Relaxed structures from a DFT study of gaseous Co(OMe)2; name: dimethoxocobalt

They can include metastable forms and fragments. An ion may have rearranged or come apart. Learned potentials proposed many of the starting structures.

The cation of Co(OMe)2 (2 C, 1 Co, 6 H and 2 O atoms, charge +1, quintet), relaxed in ωB97X-D3(BJ):
11
pbc="F F F"
Co -0.015 0.001 0.057
C 1.569 -2.606 0.414
O 0.807 -1.41 0.445
H 1.812 -2.874 1.444
H 0.971 -3.394 -0.048
H 2.484 -2.431 -0.155
C -1.56 2.603 -0.458
O -0.883 1.435 -0.026
H -1.993 3.083 0.421
H -0.843 3.272 -0.937
H -2.349 2.319 -1.157

The anion of Co(OMe)2 (2 C, 1 Co, 6 H and 2 O atoms, charge -1, triplet), relaxed in ωB97X-D3(BJ):
11
pbc="F F F"
Co 0.017 -0.219 -0.702
C 2.627 -0.76 0.394
O 1.623 -1.097 -0.489
H 3.024 0.263 0.242
H 2.317 -0.813 1.456
H 3.491 -1.447 0.288
C -2.631 0.814 -0.22
O -1.582 0.608 -1.09
H -3.048 -0.123 0.199
H -2.366 1.446 0.651
H -3.472 1.327 -0.73
